Relaxed surfaces of Hf5B8Sn2 (P-6m2)

Miller indices refer to the conventional cell with roughly a = 3.2 Å, c = 21.2 Å. A slab's termination, or an adsorbate's site, needn't be the most stable one. Unless it was free, the lattice is the bulk crystal's, which may come from another functional.

A (11-20) slab (56 B, 35 Hf and 14 Sn atoms), relaxed in PBEsol:
105
Lattice="5.4593 0 0 0 21.3969 0 0 0 24.4558" pbc="T T F"
Hf 2.758 6.568 7.408
Sn 4.443 9.192 7.366
Sn 4.443 12.205 7.366
Hf 2.758 14.829 7.408
Hf 2.737 0 7.482
Hf 2.741 3.397 7.495
Hf 2.741 18 7.495
B 0.875 1.707 7.597
B 4.607 1.704 7.598
B 0.9 5.124 7.558
B 4.581 5.1 7.567
B 0.9 16.273 7.558
B 4.581 16.297 7.567
B 0.875 19.69 7.597
B 4.607 19.693 7.598
Sn 1.807 9.191 8.735
Sn 1.807 12.206 8.735
Hf 0.015 6.786 9.004
Hf 0.015 14.61 9.004
Hf 0.01 0 9.084
B 1.838 1.7 9.08
B 3.638 1.7 9.08
Hf 0.008 3.424 9.071
B 1.833 5.108 9.082
B 3.642 5.12 9.089
B 1.833 16.289 9.082
B 3.642 16.277 9.089
Hf 0.008 17.973 9.071
B 1.838 19.697 9.08
B 3.638 19.697 9.08
Sn 4.502 9.251 10.493
Sn 4.502 12.146 10.493
Hf 2.728 6.821 10.632
Hf 2.728 14.576 10.632
Hf 2.737 0 10.667
B 0.922 1.715 10.663
B 4.552 1.714 10.663
Hf 2.736 3.435 10.671
B 0.914 5.181 10.655
B 4.547 5.169 10.655
B 0.914 16.216 10.655
B 4.547 16.227 10.655
Hf 2.736 17.962 10.671
B 0.922 19.682 10.663
B 4.552 19.683 10.663
Hf 0.008 0 12.228
B 1.823 1.713 12.228
B 3.65 1.714 12.228
Hf 0.003 3.452 12.228
B 1.815 5.173 12.228
B 3.64 5.183 12.228
Hf 5.443 6.868 12.228
Sn 1.808 9.252 12.228
Sn 1.808 12.145 12.228
Hf 5.443 14.529 12.228
B 1.815 16.224 12.228
B 3.64 16.214 12.228
Hf 0.003 17.945 12.228
B 1.823 19.684 12.228
B 3.65 19.682 12.228
Hf 2.737 0 13.789
B 0.922 1.715 13.792
B 4.552 1.714 13.793
Hf 2.736 3.435 13.785
B 0.914 5.181 13.801
B 4.547 5.169 13.801
Hf 2.728 6.821 13.824
Hf 2.728 14.576 13.824
B 0.914 16.216 13.801
B 4.547 16.227 13.801
Hf 2.736 17.962 13.785
B 0.922 19.682 13.792
B 4.552 19.683 13.793
Sn 4.502 9.251 13.963
Sn 4.502 12.146 13.963
Hf 0.01 0 15.372
B 1.838 1.7 15.376
B 3.638 1.7 15.376
Hf 0.008 3.424 15.385
B 1.833 5.108 15.374
B 3.642 5.12 15.367
B 1.833 16.289 15.374
B 3.642 16.277 15.367
Hf 0.008 17.973 15.385
B 1.838 19.697 15.376
B 3.638 19.697 15.376
Hf 0.015 6.786 15.452
Hf 0.015 14.61 15.452
Sn 1.807 9.191 15.721
Sn 1.807 12.206 15.721
B 0.875 1.707 16.858
B 4.607 1.704 16.858
B 0.9 5.124 16.898
B 4.581 5.1 16.889
B 0.9 16.273 16.898
B 4.581 16.297 16.889
B 0.875 19.69 16.858
B 4.607 19.693 16.858
Hf 2.737 0 16.974
Hf 2.741 3.397 16.961
Hf 2.758 6.568 17.048
Hf 2.758 14.829 17.048
Hf 2.741 18 16.961
Sn 4.443 9.192 17.089
Sn 4.443 12.205 17.089

A (11-24) slab (56 B, 35 Hf and 14 Sn atoms), relaxed in PBEsol with the first 55 atoms held:
105
Lattice="5.4593 0 0 0 22.3062 0 0 0 29.2904" pbc="T T F"
Hf 0 4.767 12.039
Sn 4.549 10.329 12.035
B 0.91 21.729 12.108
B 4.549 21.728 12.108
Hf 0 16.337 12.162
Hf 2.73 1.07 12.593
B 1.82 17.985 12.648
B 3.64 17.984 12.647
Sn 1.82 7.077 12.72
Hf 2.73 12.64 12.716
B 0.91 2.73 13.082
B 4.549 2.72 13.079
Hf 0 19.634 13.133
B 0.91 14.232 13.185
B 4.549 14.241 13.188
Sn 1.82 9.884 13.547
Hf 2.73 4.321 13.551
B 1.82 21.283 13.619
B 3.64 21.284 13.62
Hf 2.73 15.892 13.674
Hf 0 0.624 14.105
Sn 4.549 6.632 14.232
Hf 0 12.195 14.228
B 0.91 17.538 14.159
B 4.549 17.539 14.159
B 1.82 2.275 14.591
B 3.64 2.284 14.594
Hf 2.73 19.188 14.645
B 1.82 13.796 14.699
B 3.64 13.786 14.697
Hf 0 3.876 15.063
Sn 4.549 9.439 15.059
B 0.91 20.839 15.131
B 4.549 20.838 15.131
Hf 0 15.447 15.186
Hf 2.73 0.179 15.616
Sn 1.82 6.187 15.743
Hf 2.73 11.75 15.739
B 1.82 17.094 15.671
B 3.64 17.093 15.671
B 0.91 1.839 16.106
B 4.549 1.83 16.103
B 0.91 13.341 16.208
B 4.549 13.35 16.211
Hf 0 18.743 16.157
Hf 2.73 3.43 16.574
Sn 1.82 8.993 16.57
B 1.82 20.392 16.643
B 3.64 20.393 16.643
Hf 2.73 15.001 16.697
Hf 0 22.04 17.128
B 0.91 16.648 17.183
B 4.549 16.649 17.183
Sn 4.549 5.741 17.255
Hf 0 11.304 17.251
Sn 1.816 11.746 7.344
Hf 0.036 14.364 8.13
Sn 4.635 11.521 8.678
B 1.856 15.667 8.732
B 3.62 15.657 8.714
Hf 0.007 17.324 9.144
Hf 2.723 13.645 9.646
B 1.864 18.893 9.714
B 3.597 18.889 9.713
Hf 0.004 20.559 10.094
B 0.906 15.205 10.177
B 4.559 15.217 10.173
Sn 1.796 10.724 10.307
Hf 2.733 16.831 10.65
B 1.866 22.166 10.687
B 3.596 22.167 10.687
Hf 0.003 1.55 11.079
B 0.901 18.471 11.142
B 4.561 18.472 11.14
Hf 5.457 13.153 11.189
Hf 2.731 20.098 11.619
B 1.84 3.191 11.655
B 3.615 3.211 11.653
B 1.817 14.706 11.678
B 3.639 14.693 11.669
B 1.817 1.365 17.612
B 3.639 1.378 17.621
B 1.84 12.88 17.635
B 3.615 12.859 17.638
Hf 2.731 18.279 17.671
Hf 5.457 2.918 18.102
B 0.901 19.906 18.148
Hf 0.003 14.521 18.212
B 4.561 19.905 18.15
B 1.866 16.211 18.603
B 3.596 16.21 18.603
Hf 2.733 21.546 18.641
Sn 1.796 5.347 18.983
B 0.906 0.866 19.113
B 4.559 0.854 19.118
Hf 0.004 17.818 19.197
Hf 2.723 2.426 19.644
B 1.864 19.484 19.576
B 3.597 19.488 19.578
Hf 0.007 21.053 20.146
B 1.856 0.404 20.559
B 3.62 0.414 20.576
Sn 4.635 4.549 20.612
Hf 0.036 1.707 21.16
Sn 1.816 4.325 21.946

A (11-24) slab (56 B, 35 Hf and 14 Sn atoms), relaxed in PBEsol:
105
Lattice="5.4593 0 0 0 22.3062 0 0 0 25.1515" pbc="T T F"
Sn 4.589 9.273 7.517
Hf 5.442 15.174 7.54
Hf 5.453 3.352 7.696
B 0.783 20.327 7.769
B 4.668 20.324 7.768
Sn 4.558 12.291 7.942
B 1.827 4.87 8.112
B 3.623 4.882 8.114
B 1.845 16.486 8.076
B 3.618 16.484 8.08
Hf 2.724 21.97 8.127
Hf 5.458 6.408 8.348
Hf 0 18.165 8.492
B 0.877 1.316 8.678
B 4.569 1.315 8.677
Sn 1.889 8.818 8.836
Hf 2.731 14.47 9.027
B 1.839 19.831 9.01
B 3.61 19.834 9.01
Hf 2.723 2.867 9.113
Sn 1.868 11.693 9.54
B 0.908 16.049 9.549
B 0.893 4.517 9.613
B 4.549 4.506 9.61
B 4.544 16.052 9.554
Hf 5.453 21.533 9.615
Hf 2.713 6.103 9.954
Hf 2.725 17.699 9.997
B 1.813 0.799 10.118
B 3.632 0.801 10.119
Sn 4.589 8.43 10.512
Hf 0.01 13.969 10.51
B 0.899 19.357 10.537
B 4.55 19.356 10.536
Hf 5.452 2.448 10.659
B 3.635 15.542 11.024
B 1.811 15.558 11.029
B 1.811 4.093 11.119
B 3.629 4.106 11.123
Hf 2.725 21 11.075
Sn 4.599 11.236 11.253
Hf 5.454 17.226 11.526
B 0.911 0.336 11.636
B 4.537 0.334 11.635
Hf 5.45 5.701 11.561
B 1.816 18.877 12.024
B 3.632 18.874 12.023
Hf 2.722 1.988 12.141
Hf 2.717 13.481 12.054
Sn 1.842 7.997 12.17
B 0.901 15.078 12.517
B 4.539 15.089 12.521
B 0.901 3.665 12.634
B 4.539 3.654 12.631
Hf 5.453 20.525 12.576
Sn 1.842 10.746 12.981
Hf 2.722 16.755 13.01
Hf 2.717 5.262 13.097
B 1.816 22.172 13.127
B 3.632 22.175 13.129
B 0.911 18.407 13.515
B 4.537 18.409 13.516
Hf 5.454 1.518 13.625
Hf 5.45 13.042 13.591
Sn 4.599 7.507 13.898
B 3.629 14.637 14.028
B 1.811 14.65 14.033
B 1.811 3.185 14.122
B 3.635 3.201 14.127
Hf 2.725 20.049 14.076
Hf 5.452 16.295 14.492
Hf 0.01 4.774 14.641
Sn 4.589 10.313 14.639
B 0.899 21.693 14.614
B 4.55 21.694 14.616
B 1.813 17.944 15.033
B 3.632 17.942 15.032
Hf 2.725 1.044 15.155
Hf 2.713 12.64 15.197
B 0.893 14.226 15.538
B 4.549 14.237 15.542
Hf 5.453 19.516 15.537
B 0.908 2.694 15.603
B 4.544 2.691 15.598
Sn 1.868 7.05 15.611
Hf 2.723 15.876 16.039
Hf 2.731 4.273 16.124
B 1.839 21.218 16.142
B 3.61 21.215 16.141
Sn 1.889 9.925 16.316
B 0.877 17.427 16.473
B 4.569 17.428 16.474
Hf 0 0.579 16.66
Hf 5.458 12.335 16.803
B 1.827 13.873 17.039
B 3.623 13.861 17.037
Hf 2.724 19.079 17.025
B 1.845 2.257 17.075
B 3.618 2.259 17.071
Sn 4.558 6.452 17.209
B 0.783 20.722 17.382
B 4.668 20.725 17.383
Hf 5.453 15.391 17.456
Hf 5.442 3.569 17.611
Sn 4.589 9.471 17.634

A (11-23) slab (56 B, 35 Hf and 14 Sn atoms), relaxed in PBEsol:
105
Lattice="5.4593 0 0 2.7297 21.913 0 0 0 28.2184" pbc="T T F"
Sn 1.856 12.012 7.255
Hf 5.499 14.705 7.874
B 3.618 16.038 8.371
B 7.307 16.057 8.393
Sn 4.636 11.875 8.542
Hf 5.466 17.725 8.721
B 3.596 19.316 9.208
B 7.324 19.321 9.21
Hf 2.715 14.081 9.402
Hf 5.466 20.995 9.497
B 4.554 15.675 9.855
B 6.36 15.668 9.865
B 0.868 0.709 10.009
B 4.599 0.708 10.01
Hf 2.737 2.366 10.302
Sn 1.837 11.209 10.258
Hf 2.731 17.309 10.252
B 4.56 18.975 10.656
B 6.361 18.975 10.658
B 0.894 4.026 10.768
B 4.579 4.002 10.774
Hf 2.753 5.454 10.932
Hf 5.459 13.655 10.957
Hf 2.732 20.618 11.056
B 1.833 0.351 11.448
Sn 4.45 7.956 11.408
B 3.635 15.224 11.368
B 7.272 15.24 11.379
B 3.632 0.354 11.45
Hf 5.462 2.027 11.846
Sn 4.585 10.844 11.811
Hf 5.457 16.912 11.8
B 1.831 3.662 12.247
B 3.645 18.582 12.192
B 7.274 18.584 12.192
B 3.637 3.673 12.256
Hf 2.708 13.208 12.49
Hf 5.473 5.309 12.565
Hf 5.46 20.242 12.594
Sn 1.837 7.665 12.81
B 6.365 14.841 12.898
B 4.54 14.851 12.898
B 3.645 21.907 12.99
B 7.275 21.905 12.989
Hf 2.728 16.523 13.305
Hf 2.73 1.664 13.402
Sn 1.743 10.446 13.689
B 4.546 18.212 13.711
B 6.374 18.211 13.71
B 0.91 3.368 13.794
B 4.543 3.355 13.791
Hf 5.45 12.859 14.05
Hf 2.731 19.873 14.109
Hf 2.721 4.974 14.168
B 1.813 14.477 14.428
B 3.639 14.465 14.424
Sn 4.473 7.387 14.53
B 4.546 21.533 14.507
B 6.374 21.535 14.508
Hf 5.459 16.169 14.816
Hf 5.458 1.309 14.913
B 3.645 17.839 15.229
B 7.275 17.841 15.23
B 1.81 2.982 15.32
B 3.636 2.991 15.321
Sn 4.566 10.168 15.408
Hf 5.46 19.504 15.624
Hf 5.438 4.625 15.728
Hf 2.744 12.524 15.653
B 4.56 14.171 15.972
B 6.366 14.159 15.962
B 3.645 21.163 16.027
B 7.274 21.162 16.026
Hf 2.727 0.921 16.419
Sn 1.855 6.989 16.407
Hf 2.732 15.806 16.372
B 0.905 2.608 16.85
B 4.542 2.593 16.84
Sn 1.721 9.877 16.81
B 4.562 17.481 16.77
B 6.362 17.479 16.768
Hf 2.732 19.128 17.162
Hf 2.729 4.178 17.261
Hf 5.483 12.378 17.287
B 1.85 13.831 17.444
B 3.624 13.806 17.451
B 4.56 20.771 17.563
B 6.361 20.77 17.56
Hf 5.467 15.467 17.917
Hf 5.461 0.523 17.967
Sn 4.567 6.623 17.961
B 3.597 17.124 18.209
B 7.329 17.125 18.209
B 1.824 2.158 18.364
B 3.63 2.164 18.354
Hf 5.466 18.75 18.721
Hf 5.444 3.751 18.817
B 3.596 20.43 19.01
B 7.324 20.425 19.008
Hf 2.736 0.108 19.498
Sn 1.906 5.957 19.677
B 0.889 1.795 19.847
B 4.577 1.775 19.825
Hf 2.769 3.127 20.345
Sn 4.585 5.821 20.963

A (11-22) slab (56 B, 35 Hf and 14 Sn atoms), relaxed in PBEsol:
105
Lattice="5.4593 0 0 0 21.6278 0 0 0 27.0468" pbc="T T F"
Sn 1.862 12.117 7.263
Hf 0.034 14.837 7.705
B 1.848 16.221 8.125
B 3.616 16.194 8.104
Hf 0.007 17.904 8.322
Sn 4.636 12.062 8.56
B 1.867 19.538 8.686
B 3.597 19.533 8.686
Hf 0.006 21.235 8.84
B 1.87 1.267 9.222
B 3.598 1.27 9.222
Hf 2.724 14.318 9.275
Hf 0.011 2.95 9.385
B 0.903 15.94 9.621
B 4.555 15.949 9.611
B 1.848 4.616 9.722
B 3.627 4.64 9.717
Hf 0.028 6.082 9.781
Hf 2.731 17.613 9.879
Sn 1.737 8.64 10.109
B 0.903 19.31 10.154
B 4.561 19.309 10.152
Sn 1.798 11.563 10.307
Hf 2.733 20.982 10.423
B 0.903 1.03 10.686
B 4.563 1.029 10.685
Hf 2.733 2.732 10.949
Hf 5.452 14.012 10.867
B 0.909 4.404 11.232
B 4.561 4.393 11.223
B 1.811 15.631 11.16
B 3.636 15.618 11.153
Hf 2.742 6.054 11.402
Sn 4.551 8.439 11.466
Hf 5.458 17.34 11.452
B 1.815 19.039 11.712
B 3.645 19.038 11.713
Sn 4.531 11.318 12.03
Hf 0.002 20.728 11.985
B 1.817 0.791 12.248
B 3.646 0.793 12.249
Hf 2.709 13.688 12.431
Hf 0.001 2.491 12.53
B 0.906 15.358 12.707
B 4.539 15.371 12.707
B 1.814 4.207 12.786
B 3.638 4.221 12.788
Hf 5.451 5.85 13.03
Hf 2.728 17.072 12.98
Sn 1.779 8.254 13.236
B 0.915 18.788 13.255
B 4.546 18.789 13.255
Hf 2.731 20.479 13.523
B 0.915 0.543 13.792
B 4.546 0.542 13.791
Sn 1.779 11.077 13.811
Hf 5.451 13.481 14.017
Hf 2.728 2.259 14.067
B 0.906 3.973 14.34
B 4.539 3.96 14.34
B 1.814 15.124 14.261
B 3.638 15.11 14.258
Hf 0.001 16.84 14.517
Hf 2.709 5.643 14.616
B 1.817 18.54 14.799
B 3.646 18.538 14.797
Sn 4.531 8.013 15.017
Hf 0.002 20.231 15.062
B 1.815 0.292 15.334
B 3.645 0.293 15.334
Hf 5.458 1.991 15.595
Sn 4.551 10.892 15.581
Hf 2.742 13.277 15.644
B 0.909 14.927 15.815
B 4.561 14.938 15.824
B 1.811 3.7 15.887
B 3.636 3.713 15.894
Hf 2.733 16.599 16.097
Hf 5.452 5.319 16.18
B 0.903 18.301 16.361
B 4.563 18.302 16.362
Hf 2.733 19.977 16.624
Sn 1.798 7.768 16.74
B 0.903 0.021 16.893
B 4.561 0.022 16.895
Sn 1.737 10.691 16.938
Hf 2.731 1.718 17.168
Hf 0.028 13.249 17.266
B 1.848 14.715 17.324
B 3.627 14.691 17.33
B 0.903 3.391 17.426
B 4.555 3.382 17.435
Hf 0.011 16.381 17.661
Hf 2.724 5.013 17.771
B 1.87 18.064 17.824
B 3.598 18.061 17.824
Hf 0.006 19.724 18.206
B 1.867 21.421 18.361
B 3.597 21.425 18.361
Sn 4.636 7.269 18.486
Hf 0.007 1.427 18.725
B 1.848 3.11 18.922
B 3.616 3.137 18.943
Hf 0.034 4.494 19.342
Sn 1.862 7.214 19.784

A (11-21) slab (56 B, 35 Hf and 14 Sn atoms), relaxed in PBEsol:
105
Lattice="5.4593 0 0 2.7297 21.4548 0 0 0 25.7871" pbc="T T F"
Sn 1.74 12.286 7.346
Hf 5.498 14.867 7.554
B 3.628 16.288 7.834
B 7.313 16.307 7.841
Hf 5.474 17.993 7.907
B 3.602 19.665 8.147
B 7.336 19.67 8.144
Hf 5.47 21.375 8.165
B 0.875 1.61 8.416
B 4.606 1.607 8.416
Hf 2.742 3.299 8.447
B 0.899 5.016 8.646
Hf 2.76 6.456 8.598
Sn 4.529 12.071 8.627
B 4.583 4.989 8.653
Sn 4.412 9.08 8.761
Hf 2.743 14.508 9.138
B 6.373 16.147 9.358
B 4.565 16.157 9.351
Hf 2.74 17.84 9.48
B 4.569 19.555 9.622
B 6.368 19.554 9.623
Hf 2.74 21.247 9.761
B 1.839 1.484 9.893
B 3.638 1.485 9.893
Hf 5.467 3.203 10.021
Sn 1.809 8.953 10.117
B 1.833 4.882 10.164
B 3.642 4.891 10.171
Hf 5.47 6.559 10.217
Sn 1.755 11.874 10.415
Hf 5.46 14.316 10.748
B 3.646 15.953 10.915
B 7.278 15.967 10.916
Hf 5.465 17.694 11.072
B 3.653 19.41 11.2
B 7.282 19.412 11.199
Hf 5.468 21.118 11.339
B 0.922 1.372 11.471
B 4.552 1.371 11.471
Hf 2.736 3.088 11.617
B 0.913 4.831 11.739
B 4.547 4.819 11.739
Hf 2.725 6.462 11.848
Sn 4.484 8.896 11.88
Sn 4.555 11.771 12.147
Hf 2.715 14.137 12.341
B 4.546 15.834 12.481
B 6.37 15.821 12.479
Hf 2.735 17.551 12.619
B 4.554 19.284 12.758
B 6.381 19.283 12.757
Hf 2.738 20.992 12.894
B 1.824 1.244 13.03
B 3.651 1.246 13.03
Hf 5.464 2.978 13.168
B 1.816 4.695 13.306
B 3.64 4.708 13.308
Hf 5.445 6.392 13.446
Sn 1.825 8.758 13.64
Sn 1.754 11.632 13.907
Hf 5.455 14.066 13.939
B 3.643 15.698 14.048
B 7.277 15.71 14.048
Hf 5.466 17.441 14.17
B 3.652 19.157 14.316
B 7.282 19.158 14.316
Hf 5.468 20.865 14.448
B 0.923 1.119 14.587
B 4.552 1.117 14.588
Hf 2.735 2.835 14.715
B 0.916 4.576 14.872
B 4.549 4.562 14.871
Hf 2.73 6.213 15.039
Sn 4.484 8.654 15.372
Hf 2.741 13.97 15.57
B 4.563 15.647 15.623
B 6.372 15.637 15.616
Sn 4.538 11.576 15.67
Hf 2.737 17.325 15.766
B 4.569 19.045 15.895
B 6.368 19.044 15.894
Hf 2.74 20.736 16.027
B 1.84 0.974 16.165
B 3.638 0.975 16.164
Hf 5.47 2.689 16.307
B 1.836 4.372 16.436
B 3.643 4.382 16.429
Hf 5.473 6.02 16.649
Sn 1.682 11.448 17.026
B 3.628 15.513 17.142
B 7.312 15.54 17.134
Sn 1.8 8.458 17.16
Hf 5.49 14.073 17.189
Hf 5.471 17.23 17.34
B 3.604 18.919 17.371
B 7.336 18.922 17.371
B 0.873 0.863 17.64
B 4.606 0.859 17.643
Hf 5.47 20.609 17.622
Hf 2.744 2.536 17.88
B 4.583 4.221 17.946
B 0.898 4.241 17.953
Hf 2.769 5.662 18.233
Sn 4.47 8.242 18.441

A (10-13) slab (40 B, 25 Hf and 10 Sn atoms), relaxed in PBEsol with the first 38 atoms held:
75
Lattice="3.1519 0 0 1.576 22.9104 0 0 0 30.2614" pbc="T T F"
B 1.576 21.915 12.22
Hf 3.152 4.424 12.345
B 3.152 14.507 12.307
Hf 3.152 19.983 12.455
B 1.576 2.54 12.599
Sn 3.152 10.057 12.553
Hf 1.576 12.632 12.564
B 1.576 18.053 12.69
B 3.152 2.224 13.452
B 3.152 17.726 13.539
Hf 1.576 0.282 13.683
Hf 1.576 15.798 13.776
B 1.576 21.264 13.919
B 3.152 13.866 14.01
Sn 1.576 6.349 14.056
B 3.152 20.939 14.769
Hf 1.576 3.448 14.895
B 1.576 13.531 14.857
Hf 1.576 19.008 15.004
B 3.152 1.565 15.148
Sn 1.576 9.081 15.102
Hf 3.152 11.657 15.113
B 3.152 17.077 15.239
B 1.576 1.249 16.001
B 1.576 16.751 16.089
Hf 1.576 22.217 16.232
Hf 3.152 14.822 16.325
B 3.152 20.288 16.468
Sn 3.152 5.373 16.606
B 1.576 12.89 16.56
B 1.576 19.964 17.318
Hf 3.152 2.473 17.444
B 3.152 12.555 17.406
Hf 3.152 18.032 17.553
B 1.576 0.589 17.697
Sn 3.152 8.106 17.651
Hf 1.576 10.681 17.663
B 1.576 16.101 17.789
B 1.576 4.275 7.802
B 3.152 4.112 8.292
Hf 1.576 2.095 8.611
B 3.152 0.326 8.95
B 3.152 22.835 9.637
Hf 1.576 5.355 9.806
Hf 1.576 20.918 9.926
B 3.152 3.476 10.046
B 3.152 19.122 10.233
B 1.576 3.164 10.893
B 1.576 18.682 10.923
Hf 3.152 1.243 11.178
Sn 3.152 7.415 11.275
Hf 3.152 16.751 11.264
B 3.152 22.214 11.368
B 1.576 14.92 11.572
B 3.152 0.272 18.542
B 3.152 15.781 18.648
Hf 1.576 13.84 18.837
Hf 3.152 21.21 18.755
B 3.152 11.918 19.126
B 1.576 19.315 19.084
Sn 1.576 4.34 19.307
B 3.152 18.883 19.78
Hf 1.576 1.476 19.985
B 1.576 11.572 19.971
Hf 1.576 17.061 20.081
Hf 3.152 9.674 20.178
Sn 1.576 7.05 20.358
B 3.152 15.123 20.403
B 1.576 14.68 21.084
Hf 3.152 12.881 21.399
B 1.576 10.94 21.712
Sn 3.152 3.238 21.938
B 3.152 10.483 22.393
Hf 1.576 8.793 22.797
Sn 3.152 6.129 22.987

A (10-12) slab (32 B, 20 Hf and 8 Sn atoms), relaxed in PBEsol with the first 25 atoms held:
60
Lattice="3.1519 0 0 0 22.0823 0 0 0 27.3112" pbc="T T F"
Hf 0 1.98 11.483
Hf 1.576 13.443 11.59
B 1.576 0.091 11.94
Sn 0 10.884 11.876
B 0 18.616 11.971
Hf 0 5.265 12.321
Hf 1.576 16.728 12.428
B 1.576 3.423 12.79
B 0 21.95 12.822
B 0 14.835 12.885
Hf 1.576 20.058 13.278
B 0 3.207 13.674
B 0 18.167 13.735
Sn 1.576 7.374 13.798
B 1.576 14.601 13.764
Hf 1.576 1.305 14.128
Hf 0 12.768 14.235
Sn 1.576 10.209 14.521
B 1.576 17.941 14.616
B 0 21.499 14.585
Hf 1.576 4.59 14.966
Hf 0 16.053 15.073
B 0 2.748 15.435
B 1.576 14.16 15.53
B 1.576 21.275 15.467
B 1.576 4.615 7.812
Hf 1.576 21.302 8.095
B 0 4.511 8.332
B 0 19.606 8.553
Hf 1.576 2.587 8.878
B 0 0.71 9.314
B 1.576 19.26 9.276
Hf 1.576 5.917 9.682
Hf 0 17.397 9.826
B 0 4.086 10.135
B 1.576 0.492 10.175
B 1.576 15.595 10.316
Hf 0 20.725 10.687
Sn 0 8.124 10.89
B 1.576 3.865 11.011
B 0 15.241 11.025
B 1.576 18.825 11.092
Hf 0 19.336 15.944
B 1.576 2.553 16.304
B 0 13.919 16.422
B 1.576 17.457 16.444
Sn 0 6.69 16.552
Hf 0 0.677 16.723
Hf 1.576 12.056 16.832
B 0 17.146 17.201
B 1.576 20.85 17.291
Sn 0 9.484 17.353
Hf 0 3.921 17.599
Hf 1.576 15.377 17.697
B 0 20.705 17.801
B 0 13.472 18.214
B 1.576 13.094 18.944
Sn 1.576 5.914 19.284
Hf 0 11.486 19.564
Sn 1.576 8.867 20.105

A (10-11) slab (32 B, 20 Hf and 8 Sn atoms), relaxed in PBEsol with the first 22 atoms held:
60
Lattice="3.1519 0 0 1.576 21.5703 0 0 0 26.7172" pbc="T T F"
Hf 1.576 20.879 11.36
B 3.152 15.648 11.61
Hf 3.152 2.718 11.795
B 3.152 19.059 12.045
Hf 3.152 6.081 12.224
B 1.576 0.899 12.48
B 1.576 15.523 12.511
B 1.576 4.31 12.915
B 1.576 18.943 12.948
Hf 3.152 13.762 13.204
B 3.152 0.785 13.383
Sn 1.576 8.355 13.431
Hf 3.152 17.125 13.633
B 3.152 4.205 13.819
Sn 1.576 11.258 13.802
Hf 3.152 20.534 14.068
B 1.576 15.303 14.318
Hf 1.576 2.373 14.503
B 1.576 18.714 14.753
Hf 1.576 5.735 14.932
B 3.152 0.554 15.188
B 3.152 15.178 15.219
B 1.576 4.892 7.821
B 3.152 4.847 8.354
Hf 3.152 21.162 8.742
Hf 1.576 3.013 9.129
B 1.576 15.921 9.237
B 1.576 19.524 9.395
Hf 1.576 6.399 9.524
B 3.152 1.205 9.787
B 3.152 15.844 9.756
B 3.152 4.644 10.199
B 3.152 19.31 10.191
Sn 3.152 8.728 10.426
Hf 1.576 14.057 10.545
B 1.576 1.094 10.669
Sn 3.152 11.588 10.839
Hf 1.576 17.52 10.903
B 1.576 4.533 11.095
B 3.152 3.988 15.63
B 3.152 18.58 15.643
Hf 1.576 13.416 15.915
B 1.576 0.43 16.093
Sn 3.152 8.019 16.25
Hf 1.576 16.747 16.292
B 1.576 3.882 16.512
Sn 3.152 10.907 16.653
Hf 1.576 20.135 16.804
B 3.152 14.964 17.025
Hf 3.152 2.07 17.156
B 3.152 18.321 17.496
Hf 3.152 5.404 17.632
B 1.576 0.234 17.949
B 1.576 14.843 17.9
B 1.576 18.106 18.278
B 3.152 0.166 18.471
Hf 3.152 13.127 18.656
Hf 3.152 16.451 18.947
Sn 1.576 7.589 19.067
Sn 1.576 10.634 19.475
